Relaxed structures from a DFT study of an O dangling bond (backed by one Si) near the interface of SiO2 on Si(001) (model 4)

They can include metastable forms and reference structures, such as a clean host or a free molecule. Learned potentials proposed many of the starting structures, and made any amorphous part.

A periodic cell (H5O109Si165, charge +1), relaxed in HSE06:
279
Lattice="11.5491 0 0 0 11.5491 0 0.6552 -0.0234 34.7783" pbc="T T T"
Si 10.498 0.014 0.262
O 7.798 7.343 0.318
Si 6.16 11.208 0.369
O 9.961 1.511 0.574
Si 6.236 7.706 0.562
Si 1.33 3.949 0.801
Si 1.315 11.537 0.812
O 6.234 1.184 0.943
Si 10.489 4.213 0.94
O 5.571 6.341 1.131
Si 1.497 7.696 1.087
Si 10.655 7.719 1.091
O 9.72 10.776 1.45
O 5.916 3.764 1.728
Si 1.868 1.952 2.037
Si 9.837 2.282 2.039
Si 6.002 9.543 2.031
Si 5.979 2.188 2.197
Si 1.989 5.711 2.246
Si 1.943 9.693 2.204
Si 5.859 5.292 2.326
Si 9.955 5.92 2.377
Si 9.885 9.454 2.396
Si 3.904 1.878 3.354
Si 4.013 9.592 3.37
Si 7.939 1.942 3.47
Si 7.892 5.721 3.514
Si 7.839 9.507 3.531
Si 0.096 1.925 3.559
Si 3.919 5.63 3.599
Si 0.223 5.747 3.782
Si 0.207 9.626 3.77
Si 3.981 7.665 4.808
Si 4.003 11.512 4.769
Si 7.892 11.519 4.804
Si 3.931 3.698 4.899
Si 7.909 3.812 4.9
Si 7.81 7.621 4.911
Si 0.154 0.048 4.989
Si 0.151 3.779 5.009
Si 0.191 7.686 5.069
Si 5.917 3.781 6.193
Si 5.877 7.652 6.226
Si 2.135 11.527 6.249
Si 5.936 11.535 6.152
Si 2.081 3.755 6.331
Si 9.769 3.804 6.324
Si 2.153 7.672 6.317
Si 9.741 7.652 6.286
Si 9.749 11.521 6.272
Si 5.912 9.605 7.547
Si 5.934 1.877 7.576
Si 2.108 5.718 7.632
Si 5.895 5.711 7.564
Si 9.766 5.74 7.643
Si 2.11 9.611 7.636
Si 9.756 9.588 7.617
Si 2.107 1.852 7.673
Si 9.757 1.877 7.652
Si 7.814 5.73 8.941
Si 7.819 9.576 8.94
Si 4.045 1.892 8.989
Si 7.826 1.887 8.98
Si 11.699 1.864 8.984
Si 4.025 5.713 8.983
Si 11.711 5.726 8.962
Si 4.04 9.601 8.985
Si 11.698 9.571 8.957
Si 7.836 3.83 10.318
Si 11.7 3.808 10.324
Si 4.027 7.645 10.322
Si 7.831 7.649 10.3
Si 11.709 7.642 10.316
Si 4.027 11.525 10.341
Si 7.828 11.493 10.298
Si 11.675 11.49 10.323
Si 4.027 3.808 10.361
Si 9.766 7.636 11.649
Si 2.067 11.49 11.644
Si 2.075 3.807 11.682
Si 5.953 3.833 11.724
Si 9.762 3.842 11.673
Si 2.092 7.615 11.666
Si 5.943 7.628 11.703
Si 5.952 11.521 11.702
Si 9.735 11.509 11.663
Si 2.035 1.86 12.99
Si 9.686 1.912 12.997
Si 2.095 9.555 12.976
Si 5.916 9.573 13.01
Si 9.768 9.567 12.981
Si 6.009 1.903 13.054
Si 2.09 5.711 13.075
Si 5.968 5.732 13.126
Si 9.769 5.752 13.072
Si 4.014 1.803 14.258
Si 11.607 1.891 14.308
Si 7.851 9.597 14.332
Si 11.718 9.582 14.304
Si 11.697 5.764 14.435
Si 3.99 9.491 14.367
Si 7.886 1.995 14.54
Si 4.015 5.688 14.456
Si 7.897 5.763 14.527
Si 4.051 11.445 15.624
Si 11.681 11.512 15.622
Si 3.969 3.652 15.656
Si 11.576 3.781 15.703
Si 7.926 11.494 15.688
Si 3.981 7.619 15.812
Si 11.714 7.743 15.753
Si 7.823 7.765 15.781
Si 7.994 3.933 16.07
Si 1.998 3.363 16.826
Si 2.094 0.28 16.857
Si 5.99 0.033 16.978
Si 9.774 8.13 17.048
Si 9.832 11.25 17.061
O 6.757 4.005 17.169
Si 5.916 7.604 17.157
Si 2.042 7.708 17.167
O 5.967 1.579 17.439
O 2.029 1.824 17.374
Si 5.421 3.099 17.407
Si 9.951 3.945 17.419
O 9.828 9.689 17.561
H 5.974 6.254 17.765
O 1.958 4.336 18.105
O 2.131 10.881 18.149
O 9.892 0.709 18.33
O 6.091 10.635 18.297
O 9.74 7.18 18.36
Si 1.853 5.872 18.582
O 4.602 3.247 18.787
Si 2.437 9.425 18.785
Si 5.601 9.184 18.858
Si 9.85 2.201 19.006
Si 10.344 5.787 18.954
O 4.01 9.277 19.107
O 0.379 6.002 19.239
O 3.116 6.088 19.536
O 8.455 2.365 19.797
O 11.072 2.442 20.042
O 1.655 9.453 20.19
O 6.325 8.818 20.253
H 10.164 9.62 20.332
Si 4.58 2.785 20.358
O 9.639 5.533 20.375
O 6.05 2.249 20.684
O 5.408 6.398 20.671
O 0.92 0.428 20.791
O 3.623 1.573 20.831
Si 3.959 5.721 20.859
Si 7.557 2.418 21.146
O 4.15 4.14 21.113
Si 6.32 7.574 21.312
Si 11.703 1.73 21.365
Si 1.396 10.541 21.383
O 7.822 7.057 21.474
Si 9.284 6.426 21.699
Si 10.353 9.242 21.738
O 7.691 3.821 21.933
O 10.354 7.619 21.869
O 3.09 6.334 22.046
O 7.992 1.262 22.183
O 0.991 2.804 22.241
O 2.761 10.922 22.164
Si 3.635 0.757 22.285
O 10.566 1.115 22.309
O 11.779 9.848 22.266
H 4.999 0.382 22.643
O 9.103 9.842 22.574
O 5.686 7.978 22.727
O 9.32 5.473 23.005
Si 9.262 1.375 23.203
Si 8.429 4.159 23.344
O 3.018 1.753 23.405
Si 1.911 2.916 23.604
Si 2.85 5.973 23.599
O 2.55 4.394 23.738
O 9.324 2.884 23.781
O 1.57 6.857 24.049
Si 8.756 10.24 24.103
O 9.175 0.247 24.336
Si 5.411 7.525 24.263
O 4.212 6.439 24.35
O 7.184 10.122 24.378
O 7.366 4.428 24.512
O 1.045 2.645 24.945
O 6.775 6.902 24.876
O 9.599 9.237 25.024
O 5.061 8.836 25.134
Si 0.947 7.073 25.517
Si 6.126 9.981 25.596
Si 7.241 5.559 25.651
O 11.203 6.117 25.741
O 12 8.591 25.836
O 5.206 2.453 25.928
O 5.317 11.323 25.887
Si 10.508 9.046 26.336
O 8.678 5.7 26.363
Si 0.928 2.302 26.519
O 2.143 6.586 26.486
Si 5.484 1.159 26.762
O 11.244 1.293 26.767
O 6.167 5.237 26.802
Si 10.072 6.255 26.903
O 6.993 9.484 26.894
O 2.257 1.561 27.02
O 9.933 7.833 27.249
O 10.427 10.397 27.171
O 6.991 1.018 27.391
O 0.708 3.616 27.433
Si 10.644 0.274 27.861
Si 2.607 6.599 28.022
O 2.668 10.69 27.964
O 4.529 1.006 28.115
Si 2.956 0.731 28.198
O 10.575 5.453 28.216
Si 5.727 5.941 28.173
O 4.136 6.144 28.186
O 4.857 9.26 28.24
Si 6.427 8.934 28.299
O 6.549 7.325 28.402
O 9.329 0.958 28.466
O 2.451 8.118 28.531
Si 11.917 4.641 28.627
Si 7.799 1.358 28.716
Si 3.344 9.439 28.707
O 1.627 5.635 28.863
O 7.619 2.923 29.099
O 11.613 11.509 29.111
O 6.149 5.076 29.458
O 7.201 9.579 29.566
O 2.315 1.106 29.668
O 7.284 0.58 30.042
O 11.663 3.916 30.043
Si 6.734 3.754 30.141
Si 0.96 0.479 30.329
O 3.439 9.721 30.285
H 6.939 7.084 30.645
Si 7.3 10.688 30.739
O 5.454 2.955 30.758
O 11.647 1.56 31.166
Si 11.684 3.143 31.444
O 7.668 4.2 31.398
O 1.315 10.809 31.35
O 6.905 7.512 31.503
Si 2.538 9.787 31.595
O 8.656 10.597 31.649
O 6.033 10.592 31.741
O 2.018 8.315 32.062
Si 5.018 2.635 32.277
O 1.46 3.351 32.334
O 4.369 7.117 32.284
O 4.499 1.129 32.414
O 10.475 3.652 32.388
Si 5.931 7.021 32.673
O 3.572 10.281 32.737
Si 4.923 11.156 32.749
O 3.928 3.691 32.828
Si 7.2 4.214 32.947
O 2.206 5.759 32.872
Si 2.882 7.224 32.89
Si 9.203 10.325 33.137
O 6.317 2.885 33.224
Si 2.467 4.198 33.237
O 6.288 5.526 33.176
O 9.537 8.744 33.205
O 10.085 6.131 33.311
O 10.591 11.078 33.586
Si 10.019 4.528 33.66
O 8.46 4.187 33.948
O 6.184 8.028 33.932
Si 9.784 7.481 34.162
O 8.094 10.801 34.233
O 5.467 11.098 34.272
H 2.76 -0.006 34.355
O 2.933 7.698 34.437

A periodic cell (H11O218Si330, net moment 1 μB), relaxed in HSE06:
559
Lattice="11.5491 11.5491 0 -11.5491 11.5491 0 0.6552 -0.0234 34.7783" pbc="T T T"
O -3.769 7.354 0.296
Si -1.051 11.559 0.261
Si 10.499 11.559 0.264
O -3.767 18.899 0.301
Si -5.382 11.208 0.382
Si 6.165 11.209 0.384
Si -5.323 7.718 0.583
Si 6.227 7.717 0.583
O -1.608 13.047 0.568
O 9.942 13.047 0.569
Si 1.327 3.95 0.819
Si -10.234 11.542 0.818
Si 1.314 11.543 0.817
Si 1.326 15.499 0.82
O -5.325 12.739 0.929
O 6.224 12.74 0.932
Si -1.062 4.199 0.957
Si -1.061 15.748 0.957
O -5.98 6.342 1.124
O 5.568 6.342 1.125
Si -0.904 7.71 1.113
Si 1.485 7.696 1.1
Si 1.485 19.246 1.101
Si -0.904 19.259 1.115
O -1.844 10.744 1.414
O 9.708 10.746 1.418
O -5.637 15.317 1.709
O 5.912 15.318 1.71
Si 1.871 1.95 2.042
Si -1.719 2.266 2.045
Si -5.548 9.551 2.049
Si 6.001 9.55 2.049
Si 1.871 13.5 2.043
Si -1.719 13.815 2.044
Si -9.61 9.694 2.205
Si 1.939 9.694 2.203
Si -5.576 13.743 2.199
Si 5.973 13.743 2.201
Si 1.989 5.719 2.254
Si -5.693 16.841 2.331
Si 5.857 16.842 2.331
Si 1.989 17.268 2.254
Si -1.601 5.905 2.383
Si -1.667 9.452 2.405
Si -1.6 17.453 2.385
Si -1.667 21.001 2.407
Si -7.543 9.597 3.379
Si 4.005 9.597 3.379
Si -7.641 13.431 3.357
Si 3.908 13.432 3.358
Si -3.669 5.72 3.515
Si -3.708 9.514 3.543
Si 7.841 9.514 3.544
Si -3.621 13.496 3.468
Si 7.928 13.496 3.469
Si -3.669 17.269 3.514
Si 0.092 1.925 3.557
Si 3.925 5.631 3.6
Si 0.092 13.473 3.557
Si 3.925 17.18 3.6
Si 0.219 5.75 3.784
Si 0.2 9.634 3.77
Si 0.219 17.299 3.785
Si 0.2 21.183 3.772
Si -7.571 7.668 4.812
Si 3.978 7.668 4.811
Si -7.551 11.52 4.775
Si -3.658 11.524 4.811
Si 3.998 11.52 4.775
Si 7.891 11.524 4.811
Si -3.642 3.813 4.905
Si -3.737 7.619 4.913
Si -7.627 15.254 4.903
Si 3.923 15.254 4.904
Si -3.643 15.362 4.904
Si -3.737 19.168 4.913
Si 0.146 3.778 5.007
Si -11.392 11.598 4.992
Si 0.157 11.598 4.991
Si 0.146 15.326 5.007
Si 0.195 7.688 5.066
Si 0.195 19.237 5.067
Si -5.674 7.655 6.224
Si 5.875 7.655 6.224
Si -5.616 11.542 6.157
Si 5.933 11.542 6.157
Si -5.635 15.335 6.193
Si 5.914 15.336 6.193
Si -1.782 3.807 6.323
Si 2.074 3.756 6.331
Si -1.805 7.657 6.284
Si 2.147 7.679 6.32
Si -9.418 11.537 6.257
Si -1.799 11.528 6.275
Si 2.131 11.537 6.257
Si 9.75 11.528 6.275
Si 2.074 15.305 6.331
Si -1.782 15.356 6.323
Si -1.805 19.206 6.284
Si 2.148 19.228 6.32
Si -5.637 9.608 7.549
Si 5.912 9.608 7.549
Si -1.782 5.742 7.641
Si 2.109 5.721 7.632
Si -9.436 9.617 7.643
Si -1.793 9.588 7.616
Si 2.113 9.617 7.643
Si -5.616 13.435 7.58
Si 5.933 13.435 7.58
Si -5.653 17.265 7.565
Si -1.782 17.291 7.641
Si 2.109 17.271 7.633
Si 5.896 17.265 7.566
Si -1.793 21.137 7.616
Si -9.444 13.41 7.682
Si -1.795 13.43 7.656
Si 2.106 13.41 7.682
Si 9.754 13.43 7.656
Si -3.731 5.737 8.94
Si -3.729 9.583 8.94
Si 7.82 9.583 8.94
Si -3.732 17.286 8.94
Si 0.147 1.869 8.991
Si 0.162 5.733 8.964
Si 4.023 5.716 8.985
Si -7.51 9.611 8.991
Si 0.147 9.58 8.962
Si 4.039 9.611 8.99
Si -7.506 13.449 8.995
Si -3.723 13.441 8.985
Si 0.147 13.418 8.991
Si 4.043 13.449 8.995
Si 7.827 13.441 8.985
Si 0.161 17.282 8.964
Si 4.023 17.266 8.985
Si 0.147 21.129 8.962
Si 0.152 3.815 10.33
Si 0.16 7.646 10.322
Si -3.719 7.653 10.303
Si 4.031 7.65 10.326
Si 7.83 7.653 10.303
Si -3.724 11.494 10.302
Si 0.125 11.496 10.332
Si 7.825 11.494 10.302
Si 11.674 11.495 10.333
Si -3.713 15.387 10.321
Si 0.152 15.364 10.33
Si 7.837 15.387 10.321
Si 0.16 19.195 10.322
Si 4.03 19.199 10.326
Si -7.515 11.537 10.35
Si 4.034 11.537 10.35
Si -7.516 15.366 10.369
Si 4.033 15.366 10.369
Si -9.479 11.497 11.649
Si 2.07 11.497 11.649
Si -1.787 3.848 11.677
Si 2.078 3.81 11.687
Si -5.606 7.639 11.705
Si -1.786 7.648 11.655
Si 2.093 7.624 11.67
Si 5.943 7.639 11.705
Si -5.594 11.528 11.708
Si -1.819 11.514 11.668
Si 5.955 11.528 11.708
Si 9.73 11.514 11.668
Si -5.589 15.389 11.728
Si -1.788 15.397 11.678
Si 2.078 15.359 11.687
Si 5.96 15.389 11.728
Si -1.786 19.197 11.655
Si 2.093 19.174 11.671
Si 2.043 1.865 13
Si -5.632 9.581 13.019
Si -1.785 9.574 12.993
Si 2.094 9.563 12.984
Si 5.917 9.581 13.019
Si 9.764 9.574 12.994
Si 2.042 13.414 13
Si -1.855 13.463 13.003
Si 9.695 13.463 13.004
Si 2.094 21.112 12.984
Si 2.094 5.717 13.078
Si 5.971 5.742 13.127
Si -1.777 5.758 13.075
Si -5.535 13.461 13.061
Si 6.014 13.462 13.061
Si -1.777 17.307 13.076
Si 2.093 17.266 13.078
Si 5.972 17.291 13.127
Si 0.062 1.891 14.306
Si -3.705 9.612 14.339
Si 0.167 9.594 14.304
Si 7.844 9.612 14.34
Si -7.524 13.352 14.257
Si 0.061 13.44 14.306
Si 4.026 13.353 14.256
Si 0.167 21.144 14.304
Si 0.151 5.77 14.433
Si -7.559 9.503 14.366
Si 3.99 9.502 14.365
Si 0.151 17.319 14.434
Si 4.023 5.689 14.455
Si -3.653 5.777 14.527
Si -3.659 13.548 14.54
Si 7.891 13.548 14.54
Si 4.022 17.238 14.455
Si -3.653 17.326 14.528
Si -7.499 11.453 15.638
Si 0.141 11.518 15.639
Si 4.05 11.453 15.636
Si 11.69 11.518 15.64
Si 0.05 3.782 15.702
Si -3.624 11.504 15.71
Si 7.925 11.505 15.711
Si -7.578 15.201 15.657
Si 3.972 15.201 15.656
Si 0.049 15.331 15.702
Si 3.984 7.625 15.802
Si -3.718 7.776 15.786
Si 0.155 7.751 15.751
Si 7.831 7.777 15.787
Si 3.983 19.174 15.802
Si 0.155 19.3 15.751
Si -3.552 3.938 16.052
Si -3.553 15.487 16.052
Si 2.01 3.361 16.829
Si 2.009 14.91 16.827
Si -9.448 11.835 16.857
Si 2.102 11.836 16.855
Si -5.565 11.591 16.978
Si 5.984 11.591 16.977
Si -5.635 7.608 17.144
Si 5.914 7.608 17.145
Si 2.042 7.71 17.149
Si -1.774 8.142 17.05
Si -1.712 11.254 17.052
Si 9.837 11.256 17.053
Si 2.042 19.259 17.149
Si -1.774 19.692 17.05
O -4.775 15.551 17.176
O 6.775 15.551 17.175
O 2.038 1.828 17.402
Si -1.596 3.956 17.395
O 2.038 13.377 17.4
Si -6.118 14.655 17.395
Si 5.431 14.655 17.394
Si -1.597 15.504 17.395
O -5.6 13.129 17.483
O 5.95 13.129 17.482
O -1.715 9.697 17.584
O 9.835 9.698 17.584
H -5.588 6.269 17.783
H 5.962 6.269 17.782
O 1.979 4.335 18.119
O 1.979 15.884 18.118
O -9.407 10.888 18.164
O 2.143 10.889 18.162
O -5.475 10.643 18.31
O 6.073 10.643 18.31
O -1.649 12.261 18.341
O 9.9 12.262 18.342
O -1.804 7.193 18.375
O -1.803 18.743 18.374
Si 1.853 5.877 18.564
Si 1.852 17.426 18.564
Si -5.958 9.183 18.841
Si 5.591 9.183 18.842
Si 2.439 9.422 18.765
O -6.911 14.839 18.799
O 4.639 14.84 18.799
Si 2.439 20.971 18.767
Si -1.2 5.788 18.932
Si -1.2 17.338 18.933
Si -1.708 2.215 18.977
Si -1.712 13.762 18.976
O -7.545 9.264 19.136
O 4.003 9.263 19.135
O 0.383 5.997 19.242
O 0.383 17.546 19.242
O 3.106 6.103 19.544
O 3.105 17.651 19.543
O -3.115 13.912 19.777
O 8.439 13.919 19.779
O -0.515 2.462 20.063
O -0.52 14.009 20.063
O 1.647 9.453 20.179
O 1.651 21.001 20.183
O -5.235 8.815 20.253
O 6.315 8.816 20.252
H -1.393 9.619 20.312
Si 4.581 14.349 20.344
Si -6.97 14.352 20.346
H -1.398 21.171 20.315
O -1.901 5.54 20.372
O -1.901 17.091 20.372
O 5.41 6.382 20.693
O -5.519 13.799 20.737
O 6.033 13.799 20.734
O 5.413 17.927 20.688
Si 3.951 5.72 20.848
O -10.639 11.989 20.773
O 0.909 11.991 20.777
O -7.94 13.138 20.815
O 3.611 13.135 20.812
Si 3.953 17.266 20.844
O 4.129 4.14 21.13
Si -3.993 13.969 21.126
Si 7.557 13.969 21.126
O 4.131 15.687 21.129
Si 0.149 1.74 21.349
Si -5.23 7.571 21.295
Si 6.318 7.575 21.3
Si -10.161 10.548 21.352
Si 1.391 10.549 21.351
Si 0.144 13.289 21.35
O -3.727 7.062 21.489
O -3.729 18.611 21.489
Si -2.258 6.434 21.68
Si -1.191 9.249 21.715
Si -2.261 17.984 21.681
Si -1.197 20.8 21.718
O -1.197 7.631 21.88
O -3.845 15.373 21.919
O 7.699 15.373 21.924
O -1.199 19.182 21.881
O 3.097 6.338 22.052
O 3.104 17.888 22.051
O 1.006 2.806 22.232
O -8.809 10.943 22.16
O 2.746 10.938 22.153
O -3.543 12.823 22.179
O 8.012 12.824 22.177
O 0.993 14.361 22.231
O 0.226 9.864 22.252
Si -7.924 12.317 22.252
Si 3.627 12.315 22.251
O -0.956 12.672 22.345
O 10.599 12.675 22.345
O 0.223 21.414 22.253
O -2.438 9.859 22.562
O 9.107 9.862 22.566
H -6.564 11.928 22.619
H 4.987 11.934 22.621
O -5.855 7.964 22.732
O 5.693 7.974 22.733
O -2.227 5.488 23.003
O -2.226 17.036 23.002
Si -2.279 12.938 23.198
Si 9.274 12.936 23.197
Si -3.107 4.168 23.319
Si -3.113 15.72 23.321
O -8.503 13.316 23.407
O 3.032 13.313 23.396
Si 1.918 2.917 23.586
Si 2.848 5.976 23.592
Si 1.911 14.464 23.583
Si 2.846 17.521 23.588
O -2.226 2.895 23.792
O 2.557 4.394 23.76
O -2.231 14.444 23.793
O 2.553 15.941 23.757
O 1.558 6.848 24.042
O 1.565 18.404 24.039
Si -2.783 10.255 24.082
Si 8.761 10.258 24.087
Si -6.149 7.52 24.253
Si 5.402 7.532 24.258
O -2.389 11.811 24.34
O 9.168 11.813 24.341
O 4.198 6.453 24.368
O -4.363 10.129 24.36
O 7.184 10.14 24.369
O 4.203 17.984 24.368
O -4.191 15.987 24.489
O 7.369 15.986 24.498
O 1.059 2.636 24.94
O -4.796 6.914 24.921
O 6.751 6.912 24.915
O 1.057 14.186 24.94
O -1.964 9.248 25.024
O 9.586 9.252 25.024
O -6.493 8.841 25.128
O 5.057 8.855 25.129
Si 0.934 7.06 25.505
Si 0.931 18.613 25.5
Si -4.295 5.562 25.639
Si -5.407 9.961 25.571
Si 6.133 9.985 25.58
Si -4.312 17.103 25.64
O -0.367 6.111 25.732
O -0.363 17.66 25.723
O 0.441 8.579 25.829
O -6.372 13.889 25.822
O 0.441 20.131 25.829
O -6.221 11.327 25.866
O 5.331 11.352 25.869
O 5.212 13.945 25.911
H 5.459 14.82 26.219
Si -1.047 9.042 26.326
Si -1.05 20.59 26.327
O -2.887 5.695 26.394
O -2.884 17.236 26.37
Si 0.928 2.302 26.511
O 2.122 6.564 26.48
Si 0.936 13.851 26.512
O 2.123 18.118 26.474
O -0.287 1.275 26.767
Si -6.052 12.613 26.821
Si 5.503 12.652 26.817
O -0.282 12.827 26.771
O -5.39 16.706 26.779
O 6.153 16.673 26.76
Si -1.479 6.253 26.909
O -4.556 9.527 26.894
O 6.987 9.528 26.896
Si -1.484 17.796 26.895
O -9.278 13.121 27.02
O 2.279 13.122 27.016
O -1.629 7.833 27.241
O -1.114 10.389 27.17
O 10.433 10.385 27.177
O -1.629 19.375 27.235
O 0.701 3.611 27.43
O 7.003 12.621 27.409
O -4.557 12.663 27.393
O 0.712 15.161 27.43
O -8.84 10.686 27.938
O 2.688 10.684 27.941
Si -0.889 11.81 27.863
Si 10.66 11.809 27.866
Si 2.61 6.582 28.009
Si 2.607 18.13 28.001
Si 5.734 5.919 28.138
O 4.139 6.111 28.148
O -7.031 12.586 28.115
O 4.521 12.565 28.12
Si 5.729 17.456 28.125
O 4.138 17.645 28.125
O -0.967 5.455 28.217
O -4.996 7.294 28.242
Si -8.618 12.274 28.207
Si 2.938 12.269 28.203
O -0.968 16.999 28.205
O 6.552 7.309 28.288
Si -5.104 8.906 28.285
Si 6.436 8.92 28.289
O -6.671 9.256 28.258
O 4.866 9.259 28.252
O -2.218 12.496 28.442
O 2.469 8.105 28.508
O 9.343 12.5 28.462
O 2.484 19.652 28.503
Si 0.371 4.633 28.635
Si 0.369 16.183 28.631
Si -8.191 9.429 28.71
Si 3.348 9.43 28.708
Si -3.727 12.907 28.751
Si 7.825 12.898 28.757
O 1.637 5.62 28.859
O 1.634 17.174 28.855
O 0.068 11.495 29.116
O 11.633 11.495 29.109
O 7.643 14.459 29.142
O -3.898 14.459 29.156
O -5.371 16.621 29.423
O 6.177 16.613 29.408
O -4.318 9.512 29.555
O 7.22 9.539 29.558
O -9.237 12.645 29.671
O 2.305 12.646 29.663
O 0.112 3.907 30.042
O -4.28 12.058 29.999
O 7.282 12.08 30.032
O 0.111 15.462 30.041
Si -4.807 15.318 30.168
Si 6.738 15.311 30.161
O -8.135 9.729 30.275
O 3.411 9.729 30.275
Si 0.95 12.025 30.349
Si 0.952 0.474 30.351
Si -4.239 10.627 30.74
O -6.094 14.516 30.748
O 5.448 14.519 30.745
H -4.442 6.858 30.816
H 7.035 6.914 30.759
Si 7.308 10.639 30.751
O 0.081 1.564 31.152
O 0.081 13.117 31.151
O -10.233 10.808 31.361
O 1.313 10.81 31.361
O -3.891 15.794 31.413
O 7.651 15.8 31.405
Si 0.127 3.148 31.461
O -4.674 7.481 31.505
O 6.879 7.491 31.508
Si 0.127 14.7 31.459
Si -9.016 9.775 31.608
Si 2.531 9.776 31.607
O -2.885 10.575 31.639
O 8.665 10.573 31.646
O -5.523 10.54 31.713
O 6.025 10.548 31.723
O 2.011 8.302 32.044
O 2.013 19.85 32.042
O 1.459 3.339 32.331
O 4.357 7.123 32.285
Si -6.532 14.173 32.274
Si 5.013 14.174 32.272
O 1.461 14.89 32.328
O 4.357 18.672 32.286
O -1.088 3.663 32.382
O -7.016 12.652 32.36
O 4.524 12.655 32.364
O -1.086 15.213 32.383
Si -5.638 7.019 32.708
Si 5.912 7.022 32.705
O -7.967 10.267 32.727
O 3.578 10.269 32.729
Si -6.61 11.134 32.744
Si 4.934 11.138 32.749
O 3.914 3.657 32.819
O 2.211 5.738 32.844
O 3.915 15.211 32.82
O 2.21 17.288 32.846
Si 2.867 7.21 32.896
Si 2.867 18.76 32.898
Si -4.356 15.771 32.974
Si 7.192 15.769 32.97
Si -2.336 10.318 33.146
O -2.001 8.738 33.198
Si 9.212 10.317 33.151
O -5.226 14.426 33.204
O 6.324 14.423 33.197
O -5.292 17.067 33.189
O 6.258 17.064 33.19
O -2.001 20.287 33.205
Si 2.459 4.183 33.263
O -1.476 6.129 33.312
Si 2.458 15.732 33.263
O -1.473 17.678 33.315
O -0.954 11.086 33.567
O 10.595 11.085 33.571
Si -1.525 4.529 33.686
Si -1.525 16.078 33.686
O -3.092 4.183 33.948
O -5.39 8.036 33.946
O 6.164 8.036 33.945
O -3.091 15.734 33.954
Si -1.759 7.481 34.179
O -3.462 10.805 34.211
O 8.086 10.805 34.216
Si -1.759 19.028 34.182
O -6.064 11.094 34.253
O 5.479 11.099 34.26
H -8.805 11.559 34.348
H 2.743 11.565 34.347
O 2.902 7.694 34.429
O 2.901 19.245 34.429
